Relaxed surfaces of TiSn2O4 (P42/mbc)

Miller indices refer to the conventional cell with roughly a = 8.5 Å, c = 5.9 Å. A slab's termination, or an adsorbate's site, needn't be the most stable one. Unless it was free, the lattice is the bulk crystal's, which may come from another functional.

A (101) slab (48 O, 24 Sn and 12 Ti atoms), relaxed in r2SCAN with the first 28 atoms held:
84
Lattice="8.5346 0 0 0 10.3881 0 0 0 28.454" pbc="T T F"
O 7.14 3.548 12.216
O 5.662 8.742 12.216
O 5.284 6.066 12.271
O 7.699 0.724 12.374
Sn 1.394 5.715 12.514
Sn 5.53 0.413 12.589
Ti 0 2.402 13.011
Ti 4.267 7.597 13.011
Sn 1.263 9.586 13.432
Sn 5.661 4.284 13.507
O 3.432 9.275 13.648
O 1.395 1.257 13.806
O 1.016 3.933 13.751
O 2.873 6.451 13.806
O 5.662 0.042 14.648
O 7.14 5.236 14.648
O 7.518 2.56 14.703
O 5.103 7.606 14.806
Sn 2.873 2.209 14.947
Sn 7.272 7.295 15.022
Ti 0 4.091 15.443
Ti 4.267 9.285 15.443
Sn 7.141 0.778 15.94
Sn 3.004 6.08 15.865
O 0.836 5.77 16.08
O 3.251 0.427 16.183
O 1.395 2.945 16.238
O 2.873 8.139 16.238
O 5.207 5.398 7.212
O 7.54 0.1 7.313
O 5.458 2.717 7.595
Sn 5.41 7.412 7.612
Sn 1.108 2.173 7.76
O 7.518 7.654 7.848
Sn 1.381 6.299 8.045
Ti 4.504 4.081 8.173
Ti 8.31 9.209 8.295
Sn 5.846 0.851 8.389
O 1.504 8.254 8.65
O 2.739 3.1 8.668
O 1.138 0.543 9.008
O 3.183 5.866 8.951
O 7.258 1.852 9.684
O 5.451 7.089 9.72
O 5.172 4.254 9.937
Sn 2.877 9.254 9.995
O 7.515 9.534 9.952
Sn 7.305 3.9 10.153
Ti 4.121 5.954 10.548
Ti 0.041 0.692 10.62
Sn 2.991 2.686 10.818
Sn 6.994 7.633 11.041
O 0.85 2.383 11.23
O 3.2 7.444 11.349
O 2.866 4.677 11.422
O 1.4 9.892 11.367
O 5.669 1.816 17.032
O 7.134 6.989 17.087
O 5.335 9.437 17.105
O 7.685 4.11 17.224
Sn 1.541 9.248 17.413
Sn 5.544 3.807 17.636
Ti 8.494 5.801 17.834
Ti 4.413 0.539 17.906
Sn 1.229 2.594 18.301
O 3.362 2.239 18.517
O 1.019 7.347 18.502
Sn 5.658 7.627 18.459
O 3.084 9.792 18.734
O 1.277 4.641 18.77
O 7.397 5.95 19.446
O 5.352 0.627 19.503
O 5.795 3.393 19.786
O 7.031 8.627 19.804
Sn 2.689 5.642 20.065
Ti 0.225 7.672 20.159
Ti 4.031 2.412 20.281
Sn 7.154 0.194 20.409
O 1.017 9.227 20.606
Sn 7.427 4.32 20.694
Sn 3.125 9.469 20.842
O 3.077 3.776 20.859
O 0.995 6.394 21.141
O 3.327 1.095 21.242
